Relaxed surfaces of Y4BBr5 (C2/m)

Miller indices refer to the conventional cell with roughly a = 17.6 Å, b = 3.9 Å, c = 8.1 Å, beta = 104.0°. A slab's termination, or an adsorbate's site, needn't be the most stable one. Unless it was free, the lattice is the bulk crystal's, which may come from another functional.

A (100) slab (2 B, 10 Br and 8 Y atoms), relaxed in r2SCAN+rVV10:
20
Lattice="3.8899 0 0 0 8.0411 0 0 0 29.7459" pbc="T T F"
Br 0 3.949 7.625
Br 0 8.02 7.623
Y 1.945 5.985 8.153
Br 1.945 1.969 10.571
Y 0 4.285 10.595
B 1.945 5.981 10.599
Y 0 7.683 10.6
Y 1.945 6.013 13.09
Br 0 0.033 13.488
Br 0 3.887 13.544
Br 1.945 6.026 16.202
Br 1.945 1.838 16.258
Y 0 3.899 16.656
Y 1.945 2.229 19.146
B 0 3.931 19.147
Y 1.945 5.627 19.151
Br 0 7.943 19.175
Y 0 3.928 21.593
Br 1.945 1.893 22.123
Br 1.945 5.963 22.121

A (001) slab (4 B, 20 Br and 16 Y atoms), relaxed in r2SCAN+rVV10:
40
Lattice="7.7798 0 0 1.9449 8.795 0 0 0 30.9363" pbc="T T F"
Br 7.779 0.891 7.792
Br 1.933 4.198 8.836
Br 5.847 4.2 8.836
Y 1.843 1.489 9.912
Y 5.936 1.488 9.914
Br 3.878 7.312 10.211
Br 7.791 7.309 10.211
Y 3.889 4.28 10.912
Y 7.78 4.307 10.966
B 3.889 1.87 11.515
B 7.781 1.887 11.588
Y 5.835 8.26 12.137
Y 1.945 8.258 12.199
Br 1.962 5.235 12.904
Br 5.818 5.234 12.902
Y 1.963 2.271 13.208
Y 5.817 2.271 13.208
Br 3.909 8.353 14.267
Br 7.76 8.351 14.265
Br 3.89 2.822 15.475
Br 7.779 2.819 15.461
Br 1.926 6.083 16.67
Br 5.854 6.085 16.672
Y 1.927 3.37 17.728
Y 5.853 3.371 17.728
Br 1.928 0.406 18.033
Br 5.852 0.407 18.034
Y 3.89 6.178 18.737
Y 7.78 6.177 18.8
B 3.889 3.754 19.349
B 7.781 3.771 19.421
Y 3.89 1.334 19.971
Y 7.78 1.361 20.024
Br 1.956 7.124 20.726
Br 5.823 7.127 20.725
Y 2.047 4.152 21.024
Y 5.733 4.154 21.023
Br 1.957 1.443 22.1
Br 5.823 1.441 22.101
Br 3.891 4.75 23.145

A (11-2) slab (4 B, 20 Br and 16 Y atoms), relaxed in r2SCAN+rVV10:
40
Lattice="9.0075 0 0 3.5159 10.6218 0 0 0 24.1215" pbc="T T F"
Br 5.141 7.268 7.1
Br 8.895 9.007 7.311
Br 3.651 1.777 7.694
Br 7.185 3.623 7.704
Br 10.762 5.361 7.808
Y 6.684 0.858 7.947
Y 11.657 8.271 7.899
Y 5.793 9.862 7.902
B 12.454 10.558 8.001
Y 9.815 2.516 8.243
Y 9.057 0.187 10.475
Br 4.541 4.366 10.588
Br 7.997 6.212 10.593
Br 6.124 0.773 10.74
Y 3.188 1.78 10.69
B 9.852 2.612 10.709
Y 7.484 3.387 10.651
Br 11.612 7.889 10.675
Br 6.23 9.542 10.664
Y 10.637 5 10.813
Y 9.898 2.714 13.308
B 10.683 5.101 13.412
Y 8.339 5.933 13.431
Br 5.403 6.941 13.382
Br 12.438 10.446 13.446
Br 3.53 1.501 13.529
Br 6.986 3.347 13.533
Y 4.043 4.326 13.471
Br 8.813 8.793 13.458
Y 11.477 7.526 13.647
Y 10.72 5.197 15.878
B 2.589 7.777 16.12
Y 4.844 6.855 16.175
Y 9.25 8.473 16.219
Y 3.386 10.064 16.223
Br 9.773 2.352 16.314
Br 4.343 4.091 16.417
Br 7.876 5.936 16.428
Br 6.148 9.328 16.811
Br 6.386 0.445 17.021

A (20-1) slab (4 B, 20 Br and 16 Y atoms), relaxed in r2SCAN+rVV10:
40
Lattice="7.7798 0 0 1.9449 10.4372 0 0 0 28.7043" pbc="T T F"
Br 3.905 9.136 7.703
Br 7.764 9.132 7.703
Br 3.889 2.175 7.825
Y 1.946 8.434 9.649
Y 2.045 0.954 9.671
Y 5.734 0.954 9.669
Y 5.833 8.388 9.695
B 7.777 0.017 11.026
Br 1.956 3.562 10.976
Br 5.825 3.562 10.973
Br 3.869 6.854 11.072
Br 7.8 6.852 11.068
B 5.837 10.413 11.09
Y 7.78 2.07 12.425
Y 3.889 2.052 12.481
Y 3.874 9.47 12.46
Y 7.796 9.468 12.46
Br 3.907 4.607 14.237
Br 7.762 4.607 14.239
Br 5.835 8.135 14.347
Br 1.945 8.128 14.358
Br 1.928 1.22 14.468
Br 5.852 1.219 14.465
Y 1.945 3.775 16.223
Y 3.906 6.794 16.245
Y 7.764 6.796 16.245
Y 5.834 3.757 16.279
B 1.943 5.851 17.615
Br 3.911 9.409 17.632
Br 7.759 9.412 17.636
Br 3.879 2.264 17.728
Br 7.79 2.265 17.731
B 5.837 5.81 17.678
Y 3.789 4.872 19.033
Y 7.88 4.873 19.035
Y 1.947 7.875 19.009
Y 5.833 7.83 19.055
Br 1.945 3.651 20.879
Br 3.875 7.128 21.002
Br 7.795 7.132 21.001

A (51-2) slab (5 B, 25 Br and 20 Y atoms), relaxed in r2SCAN+rVV10:
50
Lattice="10.6169 0 0 -3.1073 10.7484 0 0 0 27.9897" pbc="T T F"
Br -1.615 5.654 7.138
Br 0.597 0.271 7.594
Y -2.098 8.247 8.033
Br 8.203 2.363 9.355
Y 7.408 5.284 9.447
B 6.774 7.634 9.529
Y 6.136 10.282 9.681
Br -0.03 8.702 9.89
Br 1.411 3.383 9.967
Y 1.865 0.577 10.272
Br 4.982 4.356 10.574
Y 4.779 7.196 10.847
Br 3.564 9.751 10.829
Y 8.086 8.302 11.538
B 10.578 0.034 11.692
Br 9.047 5.391 11.7
Y -0.681 2.496 11.858
Br 3.818 0.972 12.312
Br 2.184 6.454 12.275
Y 2.683 3.594 12.571
Y 5.478 10.186 13.067
Br 7.444 2.056 13.311
Br 6.01 7.309 13.41
Y 1.32 0.544 13.802
B 0.713 3.022 13.995
Br -0.841 8.396 13.995
Y 0.105 5.499 14.187
Br 2.925 9.482 14.579
Br 4.598 3.987 14.678
Y 3.457 6.605 14.923
Y 9.359 2.449 15.418
Br 8.224 5.071 15.678
Br 6.751 10.338 15.715
Y 2.106 3.547 16.132
Br 2.995 0.652 16.289
B 1.464 6.009 16.298
Y 0.848 8.489 16.452
Y 4.156 9.595 17.142
Br 5.371 7.04 17.16
Br 7.06 1.687 17.415
Y -0.439 5.466 17.718
Br 0.014 2.66 18.023
Br -1.652 8.089 18.1
Y 2.798 6.509 18.308
Y 4.634 0.759 18.543
B 2.16 9.158 18.461
Br 3.839 3.68 18.635
Y 0.416 8.544 19.957
Br 0.828 5.772 20.396
Br 3.041 0.389 20.852

A (312) slab (5 B, 25 Br and 20 Y atoms), relaxed in r2SCAN+rVV10:
50
Lattice="10.5545 0 0 -2.734 10.8494 0 0 0 27.9096" pbc="T T F"
Br 5.431 1.641 7.014
Br 3.448 6.679 7.564
Y 4.482 4.072 7.988
Br 4.958 9.971 9.318
Y 6.945 2.077 9.367
B 6.284 4.425 9.498
Y 5.508 7.019 9.654
Br 2.501 3.414 9.859
Br 1.116 8.894 9.919
Y 2.211 6.276 10.222
Br 9.519 2.558 10.272
Y 8.241 4.99 10.829
Br 8.026 7.869 10.825
Y 4.842 4.325 11.515
Br 5.485 1.322 11.639
B 4.109 6.78 11.666
Y 3.381 9.22 11.801
Br 1.697 0.329 12.261
Br 0.289 5.603 12.288
Y -0.034 8.505 12.546
Y 6.105 7.25 13.072
Br 5.814 10.15 13.22
Br 7.123 4.557 13.374
Y 2.692 6.553 13.797
Br 3.32 3.565 13.955
B 1.953 8.99 13.955
Y 3.947 0.577 14.113
Br -0.483 2.573 14.536
Br -1.909 7.829 14.689
Y -2.2 10.729 14.838
Y 3.94 9.474 15.364
Br 6.35 1.527 15.622
Br 4.943 6.801 15.648
Y 0.524 8.759 16.108
B 2.53 0.35 16.244
Br 1.155 5.808 16.27
Y 1.798 2.805 16.395
Y 8.953 2.14 17.08
Br 6.434 10.11 17.084
Br 7.675 4.572 17.638
Y 4.428 0.854 17.688
Br 2.789 9.086 17.991
Br 4.139 3.716 18.051
Y 1.132 0.111 18.255
B 0.355 2.705 18.412
Y -0.306 5.053 18.542
Br -1.053 8.008 18.591
Y 2.157 3.058 19.921
Br 3.191 0.451 20.346
Br 1.209 5.489 20.895

A (31-2) slab (4 B, 20 Br and 16 Y atoms), relaxed in r2SCAN+rVV10:
40
Lattice="10.5545 0 0 -4.6867 9.5264 0 0 0 25.2081" pbc="T T F"
Br 6.293 6.17 7.02
Br 3.596 1.061 7.5
Y -2.894 8.445 7.886
Br 2.847 4.886 8.598
Y 4.43 7.457 8.718
B 5.729 9.502 8.802
Y 1.39 2.256 9.007
Br 1.927 8.774 9.095
Br -0.919 3.929 9.41
Y 8.539 1.331 9.539
Br 5.978 2.882 10.219
Br -1.716 7.511 10.265
Y 4.119 0.638 10.436
Y -3.939 9.29 11.11
B 2.165 1.891 11.32
Br 5.072 6.629 11.309
Y 3.485 4.026 11.438
Y 0.132 3.121 12.094
Br 1.273 5.754 12.238
Br 8.818 0.849 12.337
Br 8.188 4.708 12.871
Br 0.492 9.329 12.97
Y 6.319 2.436 13.114
Y 2.966 1.531 13.77
B 4.286 3.666 13.888
Br -3.307 8.454 13.899
Y 5.703 5.793 14.099
Y 2.332 4.918 14.772
Br 3.48 7.572 14.943
Br 0.473 2.674 14.99
Y 8.466 4.225 15.669
Br 7.371 1.627 15.798
Br -0.163 6.309 16.113
Y 5.061 3.3 16.201
B 6.59 5.581 16.406
Y -2.665 7.626 16.49
Br 3.604 0.67 16.61
Y 4.659 6.638 17.322
Br 2.855 4.495 17.708
Br 6.026 8.913 18.188

A (110) slab (3 B, 15 Br and 12 Y atoms), relaxed in r2SCAN+rVV10:
30
Lattice="8.0411 0 0 -2.0567 8.7695 0 0 0 27.9633" pbc="T T F"
Br 4.676 6.13 7.177
Br 6.524 2.554 8.602
Y 4.198 8.453 8.647
Y 5.989 5.646 9.64
Br 1.93 7.971 10.158
B 5.822 8.005 10.278
Y -0.014 1.593 10.9
Br 3.94 4.636 11.278
Br 0.091 4.674 11.311
Y -0.4 7.514 12.144
Y 4.256 7.466 12.16
Br 2.11 1.55 12.739
Br 5.911 1.603 12.793
Y 5.972 4.642 13.376
Br 1.964 7.044 13.982
B 5.984 7.044 13.982
Y 0.013 0.677 14.587
Br 0.073 3.716 15.17
Br 3.874 3.769 15.224
Y -0.328 6.622 15.804
Y 4.328 6.574 15.819
Br 5.894 0.644 16.652
Br 2.044 0.683 16.685
Y 5.998 3.726 17.063
B 6.147 6.083 17.685
Br 1.998 6.117 17.806
Y 5.98 8.442 18.323
Y -0.271 5.636 19.316
Br -0.54 2.765 19.362
Br -0.749 7.958 20.786

A (310) slab (4 B, 20 Br and 16 Y atoms), relaxed in r2SCAN+rVV10:
40
Lattice="8.0411 0 0 -2.0567 10.3522 0 0 0 31.4164" pbc="T T F"
Br 4.778 5.466 7.44
Y 6.048 4.185 9.622
Y 4.168 7.037 9.688
Br 4.017 2.548 10.678
Br 4.376 9.663 10.681
Br 0.092 2.678 10.769
Br 1.909 6.06 10.916
B 5.799 6.064 11.068
Y 5.95 8.024 12.492
Y -0.408 4.902 12.648
Y 4.247 4.855 12.591
Y 6.032 1.789 12.653
Br 3.955 0.295 13.941
Br 0.105 0.31 13.995
Br 1.977 3.794 14.127
B 5.986 3.773 14.14
Br 0.037 7.306 14.177
Br 3.823 7.305 14.225
Y 5.977 5.812 15.575
Y 4.283 2.621 15.714
Y -0.355 2.736 15.702
Y 3.935 9.898 15.841
Br 1.834 8.403 17.239
Br 6.09 8.404 17.191
Br 1.95 1.563 17.289
B 5.983 1.584 17.276
Br 3.823 5.047 17.422
Br -0.028 5.062 17.476
Y 4.335 0.455 18.769
Y 7.722 0.502 18.826
Y 5.937 3.568 18.763
Y 3.962 7.685 18.924
B 4.113 9.645 20.349
Br -0.038 9.649 20.5
Br 3.836 2.679 20.647
Br -0.09 2.809 20.739
Br 5.536 6.046 20.736
Y 5.744 8.672 21.729
Y 5.921 1.172 21.794
Br 5.134 10.244 23.977

A (401) slab (3 B, 15 Br and 12 Y atoms), relaxed in r2SCAN+rVV10 with the first 15 atoms held:
30
Lattice="3.8899 0 0 1.9449 20.0534 0 0 0 29.1722" pbc="T T F"
Y 1.945 10.078 12.323
Br 3.89 12.194 12.814
Br 1.945 5.403 12.872
Br 1.945 18.666 12.929
Y 1.945 0.729 13.42
Y 3.89 7.508 13.856
Br 3.89 15.664 14.508
B 1.945 9.04 14.586
Br 3.89 2.416 14.664
Y 3.89 10.573 15.317
Y 1.945 17.352 15.752
Br 3.89 19.467 16.243
Br 1.945 12.677 16.301
Br 3.89 5.886 16.358
Y 1.945 8.002 16.849
Br 3.89 1.285 7.569
Y 1.945 2.846 8.946
Br 3.89 4.905 9.349
Br 3.89 18.344 9.482
Y 3.89 0.167 10.367
Br 3.89 8.451 11.008
B 1.945 1.792 11.16
Y 3.89 3.306 11.885
Y 3.89 14.772 17.29
B 1.945 16.332 18.014
Br 3.89 9.624 18.174
Y 3.89 17.765 18.672
Br 3.89 13.237 19.873
Y 1.945 15.312 20.232
Br 3.89 17.021 21.533

A (40-1) slab (3 B, 15 Br and 12 Y atoms), relaxed in r2SCAN+rVV10 with the first 17 atoms held:
30
Lattice="3.8899 0 0 1.9449 16.4267 0 0 0 30.8883" pbc="T T F"
Y 1.945 5.412 12.136
Br 1.945 10.152 12.646
Y 1.945 15.109 13.332
Br 3.89 3.433 13.351
Y 3.89 8.184 13.37
Br 3.89 13.141 14.056
Y 1.945 1.453 14.567
Br 1.945 6.609 14.867
B 0 0 15.444
Br 3.89 9.817 16.022
Y 3.89 14.973 16.322
Br 1.945 3.286 16.832
Y 1.945 8.243 17.518
Br 1.945 12.994 17.537
Y 3.89 1.318 17.556
Br 3.89 6.275 18.242
Y 3.89 11.014 18.752
Br 1.945 7.179 7.683
Y 3.89 5.627 9.165
Br 1.945 3.603 9.752
Y 1.945 8.234 10.454
B 3.89 6.877 11.264
Br 1.945 0.154 11.833
Br 3.89 16.259 19.036
B 1.945 9.593 19.621
Y 3.89 8.045 20.584
Br 3.89 12.876 21.084
Br 1.945 6.307 21.721
Y 1.945 10.873 21.716
Br 3.89 9.48 23.255

A (601) slab (5 B, 25 Br and 20 Y atoms), relaxed in r2SCAN+rVV10 with the first 31 atoms held:
50
Lattice="3.8899 0 0 1.9449 27.5411 0 0 0 32.0847" pbc="T T F"
Br 1.945 6.855 12.297
Br 3.89 17.24 12.643
Y 3.89 9.066 13.012
Br 3.89 0.125 13.2
Y 1.945 2.285 13.423
B 1.945 10.677 13.546
Y 1.945 19.069 13.668
Br 3.89 21.23 13.892
Y 3.89 12.289 14.08
Br 3.89 4.115 14.448
Br 1.945 14.499 14.794
Br 3.89 24.883 15.14
Y 3.89 16.71 15.508
Br 3.89 7.769 15.696
Y 1.945 9.929 15.92
B 1.945 18.321 16.042
Y 1.945 26.713 16.165
Br 1.945 1.332 16.388
Y 3.89 19.932 16.576
Br 3.89 11.758 16.945
Br 1.945 22.143 17.291
Br 1.945 4.986 17.637
Y 3.89 24.353 18.005
Br 3.89 15.412 18.193
Y 1.945 17.573 18.417
B 1.945 25.965 18.539
Y 3.89 6.816 18.661
Br 1.945 8.976 18.885
Y 1.945 0.035 19.073
Br 3.89 19.402 19.441
Br 3.89 2.245 19.787
Br 3.89 1.888 7.649
Y 1.945 3.747 8.724
Br 3.89 5.851 8.823
Br 3.89 9.662 10.087
Y 3.89 1.509 10.58
B 1.945 3.014 11.053
Y 1.945 11.436 11.221
Br 3.89 13.534 11.346
Y 3.89 4.649 11.572
Y 1.945 4.452 20.502
Br 3.89 23.106 20.731
Y 1.945 25.202 20.863
B 3.89 6.041 21.038
Y 1.945 7.753 21.622
Br 3.89 26.975 21.995
Br 3.89 9.724 22.268
Br 1.945 3.174 23.218
Y 3.89 5.268 23.363
Br 1.945 6.988 24.539
